Relaxed structures from a DFT study of W on Co's site at the basal ⟨a⟩ edge dislocation in Co (P63/mmc)

They can include metastable forms and reference structures, such as a clean host or a free molecule. Learned potentials proposed many of the starting structures, and made any amorphous part.

The defect in the perfect supercell (Co255W, net moment 417.6 μB), relaxed in RPBE with the first 22 atoms held:
256
Lattice="20.1267 0 0 10.0633 16.312 0 0 0 8.7151" pbc="T T T"
Co 8.805 6.117 0.726
Co 11.321 6.117 0.726
Co 18.869 10.195 0.726
Co 21.385 10.195 0.726
Co 10.063 0 1.453
Co 10.063 4.078 1.453
Co 20.127 12.234 1.453
Co 10.063 2.039 2.905
Co 10.063 6.117 2.905
Co 20.127 10.195 2.905
Co 20.126 14.273 2.905
Co 8.805 6.117 5.084
Co 11.321 6.117 5.084
Co 18.869 10.195 5.084
Co 21.385 10.195 5.084
Co 10.063 0 5.81
Co 10.063 4.078 5.81
Co 20.127 12.234 5.81
Co 10.063 2.039 7.263
Co 10.063 6.117 7.263
Co 20.127 10.195 7.263
Co 20.126 14.273 7.263
Co 3.787 2.043 0.728
Co 6.297 2.041 0.726
Co 8.808 2.04 0.726
Co 11.32 2.04 0.726
Co 13.832 2.041 0.726
Co 16.343 2.042 0.728
Co 1.287 2.07 0.717
Co 18.843 2.068 0.716
Co 3.775 6.12 0.727
Co 6.291 6.118 0.727
Co 13.836 6.118 0.727
Co 16.352 6.119 0.727
Co 18.869 6.117 0.728
Co 21.385 6.117 0.728
Co 6.289 10.193 0.727
Co 8.806 10.195 0.729
Co 11.322 10.195 0.729
Co 13.839 10.193 0.727
Co 16.355 10.194 0.727
Co 23.9 10.194 0.727
Co 11.349 14.244 0.715
Co 28.906 14.244 0.716
Co 13.85 14.27 0.727
Co 16.36 14.271 0.726
Co 18.871 14.272 0.726
Co 21.384 14.272 0.726
Co 23.896 14.271 0.726
Co 26.406 14.27 0.728
W 0.001 0 1.456
Co 2.563 -0.001 1.453
Co 5.05 0 1.451
Co 7.555 0 1.452
Co 12.57 0 1.452
Co 15.077 0 1.451
Co 17.566 0 1.452
Co 2.521 4.088 1.457
Co 5.034 4.08 1.452
Co 7.548 4.079 1.452
Co 12.576 4.079 1.452
Co 15.09 4.08 1.452
Co 17.603 4.087 1.457
Co 20.125 4.069 1.454
Co 5.03 8.156 1.453
Co 7.546 8.156 1.452
Co 10.062 8.155 1.452
Co 12.577 8.155 1.452
Co 15.094 8.156 1.453
Co 17.61 8.156 1.452
Co 20.125 8.156 1.452
Co 22.641 8.156 1.452
Co 7.54 12.224 1.457
Co 10.062 12.242 1.453
Co 12.585 12.224 1.457
Co 15.098 12.231 1.452
Co 17.612 12.233 1.452
Co 22.64 12.233 1.452
Co 25.153 12.231 1.452
Co 2.51 2.03 2.903
Co 5.035 2.04 2.905
Co 7.549 2.039 2.905
Co 12.578 2.039 2.905
Co 15.093 2.04 2.905
Co 17.619 2.03 2.903
Co 20.127 2.067 2.939
Co 5.032 6.117 2.906
Co 7.548 6.117 2.906
Co 12.579 6.117 2.906
Co 15.096 6.116 2.906
Co 17.61 6.119 2.908
Co 20.127 6.117 2.907
Co 22.643 6.12 2.907
Co 7.547 10.192 2.908
Co 10.064 10.195 2.907
Co 12.58 10.192 2.908
Co 15.095 10.196 2.906
Co 17.611 10.195 2.906
Co 22.643 10.195 2.906
Co 25.159 10.196 2.906
Co 10.065 14.245 2.939
Co 12.573 14.282 2.903
Co 15.098 14.271 2.905
Co 17.613 14.273 2.905
Co 22.642 14.273 2.905
Co 25.157 14.272 2.904
Co 27.682 14.281 2.903
Co 3.785 0 3.632
Co 6.296 0 3.631
Co 8.806 0 3.632
Co 11.319 0 3.631
Co 13.829 0 3.631
Co 16.34 0 3.631
Co 3.774 4.074 3.631
Co 6.29 4.078 3.631
Co 8.804 4.078 3.631
Co 11.319 4.078 3.631
Co 13.835 4.078 3.631
Co 16.35 4.074 3.631
Co 18.861 4.087 3.635
Co 21.39 4.087 3.635
Co 6.288 8.154 3.631
Co 8.804 8.155 3.631
Co 11.319 8.155 3.631
Co 13.836 8.154 3.631
Co 16.351 8.157 3.631
Co 18.868 8.156 3.631
Co 21.383 8.156 3.631
Co 23.899 8.158 3.631
Co 8.798 12.225 3.635
Co 11.327 12.224 3.635
Co 13.838 12.237 3.631
Co 16.353 12.233 3.631
Co 18.868 12.233 3.631
Co 21.383 12.234 3.631
Co 23.898 12.234 3.63
Co 26.413 12.237 3.631
Co 18.846 -0.002 3.667
Co 11.344 16.31 3.67
Co 1.263 2.042 5.097
Co 3.778 2.04 5.082
Co 6.293 2.039 5.083
Co 8.807 2.04 5.084
Co 11.321 2.04 5.083
Co 13.835 2.039 5.083
Co 16.351 2.04 5.082
Co 18.866 2.041 5.097
Co 3.775 6.118 5.084
Co 6.29 6.117 5.084
Co 13.837 6.117 5.084
Co 16.352 6.117 5.084
Co 18.869 6.118 5.088
Co 21.384 6.118 5.087
Co 6.289 10.194 5.084
Co 8.807 10.194 5.088
Co 11.321 10.194 5.088
Co 13.838 10.194 5.084
Co 16.354 10.195 5.084
Co 23.9 10.195 5.084
Co 8.802 14.27 5.098
Co 11.327 14.27 5.098
Co 13.841 14.272 5.082
Co 16.357 14.273 5.083
Co 18.871 14.272 5.084
Co 21.384 14.273 5.083
Co 23.899 14.273 5.083
Co 26.414 14.271 5.082
Co 0 0 5.816
Co 2.532 0 5.814
Co 5.041 0 5.809
Co 7.551 0 5.809
Co 12.574 0 5.809
Co 15.085 0 5.809
Co 17.594 -0.001 5.813
Co 2.518 4.082 5.81
Co 5.032 4.079 5.809
Co 7.547 4.078 5.81
Co 12.577 4.078 5.809
Co 15.092 4.078 5.809
Co 17.606 4.081 5.81
Co 20.125 4.075 5.809
Co 5.03 8.156 5.809
Co 7.546 8.156 5.81
Co 10.062 8.154 5.81
Co 12.578 8.155 5.809
Co 15.094 8.156 5.809
Co 17.609 8.156 5.809
Co 20.125 8.158 5.81
Co 22.641 8.156 5.809
Co 10.062 12.236 5.81
Co 12.582 12.23 5.811
Co 15.096 12.233 5.809
Co 17.611 12.233 5.809
Co 22.641 12.233 5.809
Co 25.156 12.233 5.809
Co 27.67 12.23 5.811
Co 2.526 2.042 7.262
Co 5.038 2.041 7.262
Co 7.551 2.04 7.262
Co 12.577 2.04 7.262
Co 15.091 2.041 7.262
Co 17.602 2.042 7.262
Co 20.128 2.033 7.28
Co 5.033 6.117 7.262
Co 7.548 6.117 7.263
Co 12.579 6.117 7.263
Co 15.094 6.117 7.262
Co 17.609 6.12 7.264
Co 20.127 6.12 7.265
Co 22.645 6.12 7.264
Co 7.546 10.192 7.265
Co 10.064 10.192 7.265
Co 12.582 10.191 7.264
Co 15.096 10.194 7.263
Co 17.612 10.195 7.263
Co 22.643 10.195 7.263
Co 25.158 10.195 7.262
Co 10.065 14.279 7.28
Co 12.59 14.27 7.262
Co 15.101 14.271 7.262
Co 17.614 14.272 7.262
Co 22.64 14.272 7.262
Co 25.154 14.271 7.262
Co 27.666 14.27 7.263
Co 1.284 0 7.958
Co 3.789 0 7.988
Co 6.297 0 7.987
Co 8.807 0 7.988
Co 11.318 0 7.988
Co 13.828 0 7.987
Co 16.337 0 7.988
Co 18.843 -0.001 7.959
Co 3.774 4.08 7.99
Co 6.29 4.079 7.988
Co 8.805 4.079 7.988
Co 11.319 4.078 7.988
Co 13.834 4.079 7.988
Co 16.35 4.08 7.99
Co 18.867 4.088 7.983
Co 21.384 4.088 7.983
Co 6.287 8.154 7.989
Co 8.804 8.155 7.989
Co 11.32 8.155 7.989
Co 13.836 8.154 7.989
Co 16.351 8.157 7.989
Co 18.867 8.156 7.989
Co 21.383 8.156 7.989
Co 23.9 8.157 7.989
Co 8.804 12.223 7.983
Co 11.32 12.223 7.983
Co 13.838 12.232 7.99
Co 16.354 12.232 7.988
Co 18.869 12.233 7.988
Co 21.383 12.233 7.988
Co 23.898 12.233 7.988
Co 26.414 12.232 7.99
